Relaxed structures: Pnma Sr2Si(100) on Fd-3m Si(100)

3 cells of Sr2Si(100) on 10 of Si(100), with [01-1] along [010]; the film is strained by +3.5% and −3.0% in the plane and +0.1% along its normal. The learned potential PET-MAD placed the film on the substrate, for up to three pairs of terminations. DFT then relaxed up to 6 Å on each side of the interface, with the rest of the substrate held and the rest of the film rigid, and the same atoms of each slab alone.

The interface (20 H, 206 Si and 72 Sr atoms), relaxed in r2SCAN+rVV10:
298
Lattice="-7.6806 7.6806 0 -11.5209 -7.6806 0 0 0 60.48" pbc="T T F"
H -9.598 -6.021 6.675
H -13.438 -2.181 6.675
H -9.598 -2.181 6.675
H -5.758 -2.181 6.675
H -13.438 1.66 6.675
H -9.598 1.66 6.675
H -5.758 1.66 6.675
H -1.917 1.66 6.675
H -9.598 5.5 6.675
H -5.758 5.5 6.675
H -13.447 -3.99 7.825
H -9.606 -3.99 7.825
H -17.287 -0.15 7.825
H -13.447 -0.15 7.825
H -9.606 -0.15 7.825
H -5.766 -0.15 7.825
H -1.926 -0.15 7.825
H -13.447 3.691 7.825
H -9.606 3.691 7.825
H -5.766 3.691 7.825
Si -13.441 -5.457 8.048
Si -9.601 -5.457 8.048
Si -17.282 -1.617 8.048
Si -13.441 -1.617 8.048
Si -9.601 -1.617 8.048
Si -5.761 -1.617 8.048
Si -13.441 2.223 8.048
Si -9.601 2.223 8.048
Si -5.761 2.223 8.048
Si -9.601 6.063 8.048
Si -11.522 -5.785 9.34
Si -15.363 -1.945 9.34
Si -11.522 -1.945 9.34
Si -7.682 -1.945 9.34
Si -3.842 -1.945 9.34
Si -15.363 1.896 9.34
Si -11.522 1.895 9.34
Si -7.682 1.896 9.34
Si -3.842 1.896 9.34
Si -7.682 5.736 9.34
Si -11.521 -3.863 10.696
Si -7.68 -3.863 10.696
Si -15.361 -0.022 10.696
Si -11.521 -0.022 10.696
Si -7.68 -0.022 10.696
Si -3.84 -0.022 10.696
Si -11.521 3.818 10.696
Si -7.68 3.818 10.696
Si -3.84 3.818 10.696
Si -7.68 7.658 10.696
Si -13.441 -3.838 12.052
Si -9.601 -3.838 12.052
Si -5.761 -3.838 12.052
Si -17.282 0.002 12.052
Si -13.441 0.002 12.052
Si -9.601 0.002 12.052
Si -5.761 0.002 12.052
Si -1.921 0.002 12.052
Si -9.601 3.842 12.052
Si -5.761 3.842 12.052
Si -9.601 -5.76 13.407
Si -13.441 -1.92 13.407
Si -9.601 -1.92 13.407
Si -5.76 -1.92 13.407
Si -13.441 1.92 13.407
Si -9.601 1.92 13.407
Si -5.76 1.92 13.407
Si -1.92 1.92 13.407
Si -9.601 5.76 13.407
Si -5.76 5.76 13.407
Si -11.521 -5.76 14.764
Si -15.361 -1.92 14.764
Si -11.521 -1.92 14.764
Si -7.681 -1.92 14.764
Si -3.84 -1.92 14.764
Si -15.361 1.92 14.764
Si -11.521 1.92 14.764
Si -7.681 1.92 14.764
Si -3.84 1.92 14.764
Si -7.681 5.76 14.764
Si -11.521 -3.84 16.122
Si -7.681 -3.84 16.122
Si -15.361 0 16.122
Si -11.521 0 16.122
Si -7.681 0 16.122
Si -3.84 0 16.122
Si 0 0 16.122
Si -11.521 3.84 16.122
Si -7.681 3.84 16.122
Si -3.84 3.84 16.122
Si -13.441 -3.84 17.48
Si -9.601 -3.84 17.48
Si -5.76 -3.84 17.48
Si -17.281 0 17.48
Si -13.441 0 17.48
Si -9.601 0 17.48
Si -5.76 0 17.48
Si -1.92 0 17.48
Si -9.601 3.84 17.48
Si -5.76 3.84 17.48
Si -9.601 -5.76 18.838
Si -13.441 -1.92 18.838
Si -9.601 -1.92 18.838
Si -5.76 -1.92 18.838
Si -13.441 1.92 18.838
Si -9.601 1.92 18.838
Si -5.76 1.92 18.838
Si -1.92 1.92 18.838
Si -9.601 5.76 18.838
Si -5.76 5.76 18.838
Si -11.521 -5.76 20.195
Si -15.361 -1.92 20.195
Si -11.521 -1.92 20.195
Si -7.681 -1.92 20.195
Si -3.84 -1.92 20.195
Si -15.361 1.92 20.195
Si -11.521 1.92 20.195
Si -7.681 1.92 20.195
Si -3.84 1.92 20.195
Si -7.681 5.76 20.195
Si -11.521 -3.84 21.553
Si -7.681 -3.84 21.553
Si -15.361 0 21.553
Si -11.521 0 21.553
Si -7.681 0 21.553
Si -3.84 0 21.553
Si 0 0 21.553
Si -11.521 3.84 21.553
Si -7.681 3.84 21.553
Si -3.84 3.84 21.553
Si -13.441 -3.84 22.911
Si -9.601 -3.84 22.911
Si -5.76 -3.84 22.911
Si -17.281 0 22.911
Si -13.441 0 22.911
Si -9.601 0 22.911
Si -5.76 0 22.911
Si -1.92 0 22.911
Si -9.601 3.84 22.911
Si -5.76 3.84 22.911
Si -9.601 -5.76 24.269
Si -13.441 -1.92 24.269
Si -9.601 -1.92 24.269
Si -5.76 -1.92 24.269
Si -13.441 1.92 24.269
Si -9.601 1.92 24.269
Si -5.76 1.92 24.269
Si -1.92 1.92 24.269
Si -9.601 5.76 24.269
Si -5.76 5.76 24.269
Si -7.681 1.891 25.511
Si -7.666 5.793 25.532
Si -11.484 -5.646 25.62
Si -7.697 -2.056 25.597
Si -15.375 -1.931 25.726
Si -11.511 -1.873 25.668
Si -3.84 -1.921 25.654
Si -15.396 1.848 25.677
Si -11.516 1.908 25.679
Si -3.853 1.938 25.656
Si -7.692 -0.057 26.747
Si -7.63 3.834 26.747
Si -11.46 -7.639 26.822
Si -3.865 0.015 27.001
Si -11.525 3.842 27.027
Si -7.798 -3.946 27.058
Si -11.431 -3.749 27.072
Si -11.496 0.011 27.118
Si -3.88 3.808 27.107
Si -15.443 -0.022 27.176
Si -5.939 0.028 28.209
Si -1.78 0.083 28.166
Si -9.411 3.836 28.156
Si -5.863 -3.876 28.341
Si -9.379 0.012 28.3
Si -5.97 3.722 28.338
Si -13.369 -3.87 28.371
Si -17.525 -0.079 28.501
Si -13.467 0.074 28.529
Si -9.608 -3.842 28.665
Si -9.028 5.818 29.447
Si -6.272 -1.885 29.56
Si -8.928 1.972 29.588
Si -12.9 -5.793 29.713
Si -6.494 1.833 29.745
Si -13.29 -2.017 29.828
Si -6.681 5.508 29.819
Si -10.458 -5.858 29.926
Si -8.696 -1.787 29.859
Si -13.733 2.139 30.009
Sr -3.854 0.072 30.377
Sr -11.314 4.161 30.385
Sr -11.31 0.116 30.598
Sr -4.043 3.602 30.706
Sr -15.617 -0.023 30.816
Sr -10.961 -3.368 31.905
Si -13.768 -2.121 32.146
Si -6.759 4.444 32.116
Si -8.981 -1.097 32.198
Si -10.061 -6.191 32.318
Si -12.684 2.374 32.265
Sr -8.423 7.05 32.319
Sr -6.116 -1.906 32.717
Sr -9.362 2.019 32.718
Si -3.587 -0.06 33.306
Sr -5.959 1.638 33.565
Sr -7.648 -4.822 33.788
Sr -16.339 -1.611 33.999
Sr -13.646 -5.028 34.113
Sr -12.429 -0.138 34.256
Sr -11.075 4.862 34.58
Sr -8.965 -1.165 35.243
Sr -10.359 -6.206 35.346
Sr -7.601 4.17 35.316
Si -11.231 -3.229 36.033
Si -9.951 1.891 36.033
Si -8.671 7.012 36.033
Si -6.112 -1.953 36.131
Si -15.073 0.607 36.131
Si -4.832 3.167 36.131
Sr -14.131 -2.385 36.866
Sr -3.89 0.175 36.866
Sr -12.851 2.735 36.866
Sr -8.765 -3.869 37.957
Sr -17.726 -1.309 37.957
Sr -7.485 1.252 37.957
Sr -12.601 -5.569 38.252
Sr -11.321 -0.449 38.252
Sr -10.041 4.672 38.252
Sr -5.957 -1.939 39.348
Sr -14.918 0.621 39.348
Sr -4.677 3.181 39.348
Si -13.976 -2.375 40.085
Si -3.735 0.185 40.085
Si -12.696 2.745 40.085
Si -10.133 -6.211 40.179
Si -8.853 -1.09 40.179
Si -7.573 4.03 40.179
Sr -11.076 -3.216 40.917
Sr -9.796 1.904 40.917
Sr -8.516 7.024 40.917
Sr -7.483 -4.293 42.013
Sr -16.444 -1.733 42.013
Sr -6.203 0.827 42.013
Sr -13.89 -5.158 42.304
Sr -12.61 -0.038 42.304
Sr -11.33 5.083 42.304
Sr -10.29 -6.224 43.398
Sr -9.01 -1.103 43.398
Sr -7.729 4.017 43.398
Si -11.231 -3.229 44.136
Si -9.951 1.891 44.136
Si -8.671 7.012 44.136
Si -6.112 -1.953 44.233
Si -15.073 0.607 44.233
Si -4.832 3.167 44.233
Sr -14.131 -2.385 44.968
Sr -3.89 0.175 44.968
Sr -12.851 2.735 44.968
Sr -8.765 -3.869 46.06
Sr -17.726 -1.309 46.06
Sr -7.485 1.252 46.06
Sr -12.601 -5.569 46.355
Sr -11.321 -0.449 46.355
Sr -10.041 4.672 46.355
Sr -5.957 -1.939 47.451
Sr -14.918 0.621 47.451
Sr -4.677 3.181 47.451
Si -13.976 -2.375 48.187
Si -3.735 0.185 48.187
Si -12.696 2.745 48.187
Si -10.133 -6.211 48.282
Si -8.853 -1.09 48.282
Si -7.573 4.03 48.282
Sr -11.069 -3.238 48.956
Sr -9.789 1.882 48.956
Sr -8.509 7.003 48.956
Sr -7.463 -4.319 50.155
Sr -16.424 -1.759 50.155
Sr -6.183 0.801 50.155
Sr -13.892 -5.166 50.477
Sr -12.612 -0.045 50.477
Sr -11.332 5.075 50.477
Sr -10.399 -6.237 51.482
Sr -9.119 -1.117 51.482
Sr -7.839 4.004 51.482
Si -11.153 -3.327 52.092
Si -9.873 1.794 52.092
Si -8.593 6.914 52.092
Si -6.156 -1.937 52.579
Si -15.116 0.623 52.579
Si -4.876 3.184 52.579
Sr -13.786 -2.492 53.29
Sr -3.546 0.068 53.29
Sr -12.506 2.628 53.29
Sr -8.567 -3.978 53.831
Sr -17.527 -1.418 53.831
Sr -7.287 1.142 53.831

The strained slab of Pnma Sr2Si(100) alone (36 Si and 72 Sr atoms), relaxed in r2SCAN+rVV10:
108
Lattice="-7.6806 7.6806 0 -11.5209 -7.6806 0 0 0 38.4" pbc="T T F"
Sr -12.728 -5.517 7.53
Sr -11.447 -0.395 7.528
Sr -10.168 4.724 7.528
Sr -6.223 -1.908 8.018
Sr -15.18 0.655 8.011
Sr -4.941 3.216 8.017
Si -13.84 -2.451 8.76
Si -3.601 0.11 8.759
Si -12.562 2.669 8.758
Si -10.125 -6.167 9.278
Si -8.848 -1.042 9.277
Si -7.569 4.076 9.277
Sr -10.882 -3.259 9.858
Sr -9.607 1.864 9.861
Sr -8.325 6.983 9.859
Sr -7.389 -4.356 10.834
Sr -16.351 -1.784 10.832
Sr -6.11 0.773 10.832
Sr -13.817 -5.182 11.227
Sr -12.536 -0.068 11.226
Sr -11.257 5.059 11.226
Sr -10.205 -6.261 12.39
Sr -8.922 -1.142 12.387
Sr -7.643 3.98 12.388
Si -11.159 -3.281 13.076
Si -9.879 1.839 13.076
Si -8.599 6.959 13.076
Si -6.041 -2.006 13.173
Si -15.002 0.555 13.173
Si -4.761 3.115 13.173
Sr -14.059 -2.437 13.908
Sr -3.819 0.123 13.908
Sr -12.779 2.683 13.908
Sr -8.694 -3.921 15
Sr -17.654 -1.361 15
Sr -7.413 1.199 15
Sr -12.529 -5.621 15.295
Sr -11.249 -0.501 15.295
Sr -9.969 4.62 15.295
Sr -5.885 -1.992 16.391
Sr -14.846 0.569 16.391
Sr -4.605 3.129 16.391
Si -13.905 -2.427 17.127
Si -3.664 0.133 17.127
Si -12.624 2.693 17.127
Si -10.062 -6.263 17.222
Si -8.782 -1.143 17.222
Si -7.502 3.978 17.222
Sr -11.004 -3.269 17.96
Sr -9.724 1.852 17.96
Sr -8.444 6.972 17.96
Sr -7.411 -4.345 19.056
Sr -16.372 -1.785 19.056
Sr -6.131 0.775 19.056
Sr -13.819 -5.21 19.347
Sr -12.538 -0.09 19.347
Sr -11.258 5.031 19.347
Sr -10.218 -6.276 20.44
Sr -8.938 -1.156 20.44
Sr -7.658 3.965 20.44
Si -11.159 -3.281 21.178
Si -9.879 1.839 21.178
Si -8.599 6.959 21.178
Si -6.041 -2.006 21.276
Si -15.002 0.555 21.276
Si -4.761 3.115 21.276
Sr -14.059 -2.437 22.011
Sr -3.819 0.123 22.011
Sr -12.779 2.683 22.011
Sr -8.694 -3.921 23.102
Sr -17.654 -1.361 23.102
Sr -7.413 1.199 23.102
Sr -12.529 -5.621 23.397
Sr -11.249 -0.501 23.397
Sr -9.969 4.62 23.397
Sr -5.885 -1.992 24.493
Sr -14.846 0.569 24.493
Sr -4.605 3.129 24.493
Si -13.905 -2.427 25.23
Si -3.664 0.133 25.23
Si -12.624 2.693 25.23
Si -10.062 -6.263 25.324
Si -8.782 -1.143 25.324
Si -7.502 3.978 25.324
Sr -10.997 -3.29 25.999
Sr -9.717 1.83 25.999
Sr -8.437 6.95 25.999
Sr -7.392 -4.372 27.197
Sr -16.352 -1.811 27.197
Sr -6.112 0.749 27.197
Sr -13.82 -5.218 27.52
Sr -12.54 -0.098 27.52
Sr -11.26 5.023 27.52
Sr -10.327 -6.29 28.524
Sr -9.047 -1.169 28.524
Sr -7.767 3.951 28.524
Si -11.082 -3.379 29.134
Si -9.802 1.741 29.134
Si -8.522 6.862 29.134
Si -6.084 -1.989 29.622
Si -15.045 0.571 29.622
Si -4.804 3.131 29.622
Sr -13.715 -2.545 30.333
Sr -3.474 0.016 30.333
Sr -12.435 2.576 30.333
Sr -8.495 -4.031 30.874
Sr -17.456 -1.471 30.874
Sr -7.215 1.09 30.874
